Relaxed point defects in TaKW5S12 (Pm)

Each is one defect in a periodic cell, named by the atoms that it adds and removes. Nearby atoms may have rearranged, and its site needn't be the most stable one. Unless it was free, the lattice is the bulk crystal's, which may come from another functional.

S in place of one W atom (K3S37Ta3W14, charge -5, atomic moments summing to 0.8 μB), loosely relaxed in r2SCAN+rVV10:
57
Lattice="6.3993 -8.1496 0 7.9986 0 -8.3076 4.7999 8.1496 8.3077" pbc="T T T"
Ta 7.93 -0.022 -8.159
S 11.271 -1.53 -6.495
S 14.297 -6.153 -6.448
S 8.86 0.104 -5.977
W 6.509 -0.012 -5.706
S 9.613 -6.583 -3.667
S 6.445 -1.484 -3.74
S 12.77 -1.549 -3.697
S 6.434 1.498 -3.748
S 12.784 1.536 -3.685
S 9.599 -1.527 -3.626
S 9.613 1.566 -3.595
W 4.799 0.003 -2.763
W 14.397 -0.019 -2.781
W 8.057 0.016 -2.695
W 11.202 -0.002 -2.736
S 4.829 -1.589 -0.968
S 17.567 -1.571 -0.955
S 4.834 1.604 -0.974
S 8.03 -6.64 -0.885
S 8.064 -1.557 -0.887
S 11.179 -1.57 -0.897
S 14.434 -1.591 -0.93
S 14.451 1.537 -0.931
S 8.059 1.587 -0.872
S 11.188 1.556 -0.891
K 6.464 -4.047 -0.257
K 12.867 4.043 -0.287
W 3.336 0.007 -0.003
Ta 6.423 0.006 0.014
Ta 12.812 -0.013 0.035
W 15.991 -0.026 0.034
K 6.351 4.061 0.043
W 9.622 0.003 0.074
S 3.308 1.574 1.805
S 12.609 6.139 1.8
S 6.445 -1.577 1.891
S 9.63 -1.571 1.888
S 12.798 -1.588 1.918
S 15.984 1.537 1.884
S 6.453 1.565 1.91
S 9.628 1.565 1.897
S 12.8 1.584 1.904
S 9.583 6.585 1.9
W 4.845 -0.001 2.762
W 8.043 -0.01 2.795
W 11.209 -0.001 2.809
W 14.36 -0.002 2.828
S 7.991 -1.581 4.617
S 7.989 1.554 4.625
S 8.017 6.582 4.643
S 11.211 -1.56 4.651
S 11.208 1.549 4.655
W 9.576 -0.011 5.504
W 12.83 -0.003 5.523
S 9.567 1.532 7.364
S 6.443 6.637 7.421

One interstitial K atom (K7S72Ta6W30, charge +1), relaxed in r2SCAN+rVV10:
115
Lattice="7.9986 -8.1496 -8.3076 7.9986 8.1496 -8.3076 11.1992 -8.1496 8.3077" pbc="T T T"
S 15.99 -1.565 -14.723
W 14.38 -0.003 -13.83
S 14.384 -1.564 -11.998
S 17.595 -1.573 -12.007
S 14.388 1.551 -11.996
W 12.789 -0.002 -11.095
W 15.99 -0.012 -11.098
S 9.63 -6.593 -9.263
S 12.762 -6.589 -9.255
S 16.032 -6.59 -9.253
S 22.435 -6.584 -9.252
S 9.63 -1.556 -9.263
S 12.762 -1.561 -9.255
S 16.032 -1.561 -9.254
S 9.631 1.563 -9.265
S 12.765 1.562 -9.258
S 9.63 6.586 -9.265
S 19.162 -6.582 -9.244
S 19.162 -1.568 -9.244
K 14.457 -4.076 -8.373
W 17.598 -8.15 -8.291
Ta 20.799 -8.145 -8.305
W 23.996 -8.15 -8.29
K 20.81 -4.074 -8.288
W 11.197 0.006 -8.306
Ta 14.396 -0.001 -8.308
W 17.598 -0.001 -8.291
S 11.198 -9.714 -6.465
S 17.598 -9.706 -6.457
S 23.995 -9.707 -6.457
S 11.196 -6.617 -6.47
S 17.595 -6.593 -6.456
S 23.999 -6.592 -6.456
S 17.595 -1.558 -6.456
S 11.197 -1.534 -6.47
S 11.198 1.564 -6.465
S 14.398 -9.712 -6.413
S 20.795 -9.7 -6.406
S 7.997 -6.593 -6.416
S 14.393 -6.592 -6.412
S 20.795 -6.589 -6.407
S 7.997 -1.557 -6.416
S 14.393 -1.559 -6.412
S 7.992 1.564 -6.416
S 14.398 1.561 -6.413
W 9.608 -8.166 -5.53
W 12.785 -8.164 -5.523
W 16.013 -8.151 -5.525
W 19.178 -8.147 -5.52
W 22.415 -8.147 -5.524
W 6.381 0.003 -5.523
W 9.608 0.016 -5.53
W 12.785 0.013 -5.523
W 16.013 0 -5.525
K 11.171 -4.074 -4.549
S 12.797 -9.717 -3.684
S 16.009 -9.716 -3.703
S 19.192 -9.705 -3.689
S 22.399 -9.71 -3.703
S 9.587 -6.623 -3.692
S 12.805 -6.624 -3.676
S 16.003 -6.593 -3.7
S 19.191 -6.591 -3.688
S 22.401 -6.588 -3.701
S 6.389 -1.551 -3.688
S 16.003 -1.557 -3.7
S 19.191 -1.559 -3.688
S 9.586 -1.526 -3.692
S 12.804 -1.527 -3.676
S 6.385 1.564 -3.691
S 9.596 1.573 -3.699
S 12.797 1.566 -3.684
S 16.008 1.566 -3.703
W 11.191 -8.168 -2.777
W 14.416 -8.162 -2.788
W 17.592 -8.149 -2.788
W 20.802 -8.148 -2.798
W 4.79 0.002 -2.787
W 7.991 0.012 -2.79
W 11.19 0.017 -2.777
W 14.416 0.011 -2.788
W 17.592 -0.001 -2.788
S 8.03 -6.595 -0.95
S 4.766 -1.563 -0.95
S 8.03 -1.555 -0.95
S 17.561 -14.744 -0.947
S 14.437 -9.715 -0.944
S 17.561 -9.705 -0.947
S 11.169 -6.591 -0.942
S 14.433 -6.595 -0.947
S 17.561 -6.588 -0.946
S 11.169 -1.56 -0.942
S 14.433 -1.555 -0.947
S 17.561 -1.561 -0.947
K 19.139 -12.223 -0.081
Ta 12.8 -8.156 0.003
W 15.998 -8.15 0.017
Ta 19.197 -8.146 -0.004
K 6.398 -4.074 0.004
K 19.198 -4.074 -0.014
W 3.198 -0.007 0.002
Ta 6.397 0 -0.001
Ta 19.197 -0.003 -0.004
K 12.847 -4.076 0.112
S 12.797 -9.71 1.901
S 16.001 -9.707 1.852
S 9.599 -6.595 1.851
S 12.796 -6.601 1.902
S 15.997 -6.593 1.851
W 11.179 -8.153 2.788
W 14.416 -8.153 2.784
S 14.403 -9.711 4.607
S 11.193 -6.594 4.618
S 14.4 -6.589 4.605
W 12.803 -8.151 5.51

Ta in place of one W atom (K6S72Ta7W29, charge -1), relaxed in r2SCAN+rVV10:
114
Lattice="7.9986 -8.1496 -8.3076 7.9986 8.1496 -8.3076 11.1992 -8.1496 8.3077" pbc="T T T"
S 15.982 -1.56 -14.723
W 14.371 0 -13.833
S 14.39 -1.556 -11.998
S 17.6 -1.555 -12.01
S 14.39 1.555 -11.998
W 12.79 0 -11.094
W 15.999 0 -11.102
S 9.625 -6.59 -9.267
S 12.763 -6.591 -9.257
S 16.039 -6.592 -9.265
S 19.168 -6.587 -9.258
S 22.43 -6.59 -9.263
S 9.634 -1.558 -9.26
S 12.764 -1.562 -9.254
S 16.029 -1.56 -9.258
S 9.634 1.559 -9.26
S 12.765 1.562 -9.254
S 9.625 6.589 -9.267
S 19.157 -1.562 -9.241
W 17.608 -8.149 -8.298
W 23.993 -8.15 -8.298
K 8.01 -4.077 -8.306
K 14.403 -4.082 -8.315
K 20.801 -4.069 -8.315
Ta 8.001 0 -8.308
W 11.2 0 -8.295
Ta 14.397 0 -8.31
W 17.594 0 -8.286
K 8.01 4.078 -8.305
S 11.165 -9.726 -6.475
S 17.61 -9.707 -6.461
S 23.993 -9.707 -6.463
S 11.165 -6.574 -6.475
S 17.61 -6.591 -6.462
S 23.993 -6.592 -6.463
S 11.201 -1.557 -6.461
S 17.594 -1.558 -6.455
S 11.201 1.557 -6.461
S 14.428 -9.723 -6.428
S 20.799 -9.709 -6.417
S 7.983 -6.591 -6.415
S 14.428 -6.576 -6.429
S 20.799 -6.589 -6.418
S 8 -1.558 -6.412
S 14.395 -1.56 -6.415
S 8 1.558 -6.412
S 14.395 1.559 -6.415
W 9.597 -8.15 -5.533
Ta 12.776 -8.15 -5.524
W 16.032 -8.149 -5.529
W 19.188 -8.149 -5.528
W 22.413 -8.15 -5.531
W 6.384 0 -5.52
W 9.619 0 -5.529
W 12.782 0 -5.525
W 16.011 -0.001 -5.528
S 16.006 -9.704 -3.699
S 19.195 -9.704 -3.691
S 22.402 -9.709 -3.704
S 9.601 -6.596 -3.702
S 12.794 -6.577 -3.65
S 16.006 -6.593 -3.698
S 19.195 -6.594 -3.691
S 22.402 -6.59 -3.704
S 6.396 -1.554 -3.687
S 9.608 -1.561 -3.706
S 12.794 -1.557 -3.693
S 16 -1.561 -3.704
S 19.186 -1.558 -3.69
S 6.396 1.553 -3.687
S 9.608 1.56 -3.706
S 12.794 1.556 -3.693
S 16 1.56 -3.704
S 12.795 -9.721 -3.65
W 11.187 -8.15 -2.769
W 14.414 -8.149 -2.777
W 17.597 -8.149 -2.784
W 20.806 -8.149 -2.797
W 4.79 -0.001 -2.788
W 8.015 0 -2.8
W 11.197 0 -2.79
W 14.403 0 -2.8
W 17.586 -0.001 -2.788
S 8.031 -6.591 -0.95
S 8.041 -1.558 -0.957
S 11.169 -1.562 -0.95
S 14.431 -1.56 -0.956
S 17.561 -14.738 -0.948
S 14.437 -9.709 -0.937
S 17.567 -9.71 -0.942
S 11.158 -6.588 -0.934
S 14.437 -6.59 -0.937
S 17.567 -6.589 -0.942
S 4.765 -1.56 -0.949
S 17.56 -1.562 -0.948
Ta 12.798 -8.149 0.002
W 16.001 -8.149 0.023
K 6.408 -4.067 -0.006
K 12.802 -4.079 -0.006
W 3.191 -0.001 0.002
Ta 6.403 0 -0.013
Ta 12.801 0 -0.006
Ta 19.194 -0.001 -0.004
S 12.795 -9.707 1.898
S 16 -9.706 1.855
S 9.596 -6.593 1.852
S 12.794 -6.593 1.899
S 16 -6.593 1.855
W 11.176 -8.15 2.788
W 14.414 -8.15 2.784
S 14.4 -9.71 4.606
S 11.188 -6.594 4.618
S 14.4 -6.591 4.606
W 12.797 -8.151 5.508
